Relaxed surfaces of Ni3Al6Cu6Au2Ag2 (I4/mmm)

Miller indices refer to the conventional cell with roughly a = 2.9 Å, c = 57.9 Å. A slab's termination, or an adsorbate's site, needn't be the most stable one. Unless it was free, the lattice is the bulk crystal's, which may come from another functional.

A (001) slab with O added as an adsorbate (Ag10Al30Au10Cu30Ni15O), relaxed in r2SCAN with the first 50 atoms held:
96
Lattice="2.9448 5.8896 0 -5.8896 2.9448 0 0 0 41.3041" pbc="T T F"
Ag 0 0 6.005
Ag -2.945 2.945 6.005
Ag 0 2.945 6.005
Ag -2.945 5.89 6.005
Ag 0 5.89 6.005
Au -1.472 1.472 7.997
Au -4.417 4.417 7.997
Au -1.472 4.417 7.997
Au 1.472 4.417 7.997
Au -1.472 7.362 7.997
Cu 0 0 9.68
Cu -2.945 2.945 9.68
Cu 0 2.945 9.68
Cu -2.945 5.89 9.68
Cu 0 5.89 9.68
Al -1.472 1.472 11.083
Al -4.417 4.417 11.083
Al -1.472 4.417 11.083
Al 1.472 4.417 11.083
Al -1.472 7.362 11.083
Ni 0 0 12.434
Ni -2.945 2.945 12.434
Ni 0 2.945 12.434
Ni -2.945 5.89 12.434
Ni 0 5.89 12.434
Al -1.472 1.472 13.828
Al -4.417 4.417 13.828
Al -1.472 4.417 13.828
Al 1.472 4.417 13.828
Al -1.472 7.362 13.828
Cu 0 0 15.237
Cu -2.945 2.945 15.237
Cu 0 2.945 15.237
Cu -2.945 5.89 15.237
Cu 0 5.89 15.237
Cu -1.472 1.472 16.608
Cu -4.417 4.417 16.608
Cu -1.472 4.417 16.608
Cu 1.472 4.417 16.608
Cu -1.472 7.362 16.608
Al 0 0 18.025
Al -2.945 2.945 18.025
Al 0 2.945 18.025
Al -2.945 5.89 18.025
Al 0 5.89 18.025
Ni -1.472 1.472 19.402
Ni -4.417 4.417 19.402
Ni -1.472 4.417 19.402
Ni 1.472 4.417 19.402
Ni -1.472 7.362 19.402
Al 0 0.001 20.781
Al -2.945 2.945 20.781
Al 0.001 2.945 20.781
Al -2.945 5.889 20.781
Al 0 5.89 20.781
Cu -1.472 1.473 22.196
Cu -4.417 4.417 22.198
Cu -1.473 4.416 22.196
Cu 1.473 4.417 22.196
Cu -1.473 7.362 22.196
Cu 0 0.001 23.566
Cu -2.946 2.945 23.566
Cu 0.001 2.945 23.566
Cu -2.945 5.888 23.566
Cu 0 5.89 23.567
Al -1.471 1.476 24.976
Al -4.417 4.417 24.981
Al -1.473 4.414 24.976
Al 1.476 4.416 24.976
Al -1.476 7.363 24.976
Ni -2.95 2.949 26.362
Ni 0.005 2.941 26.362
Ni -5.885 2.95 26.362
Ni -2.949 5.884 26.362
Ni 0 5.89 26.353
Al -1.461 1.462 27.713
Al -1.484 4.427 27.713
Al 1.462 4.406 27.713
Al -1.462 7.373 27.713
Al -4.417 4.417 27.755
Cu -2.899 2.894 29.12
Cu -0.046 2.995 29.12
Cu 2.894 5.844 29.12
Cu -2.894 5.936 29.12
Cu 0 5.89 29.142
Au -4.417 4.417 30.627
Au -1.459 1.48 30.84
Au -1.486 4.41 30.84
Au 1.48 4.403 30.84
Au -1.48 7.376 30.84
Ag -2.909 2.923 32.825
Ag -0.035 2.967 32.825
Ag -2.923 5.925 32.825
Ag 0 5.89 32.767
Ag 2.923 5.854 32.825
O -4.417 4.417 33.528
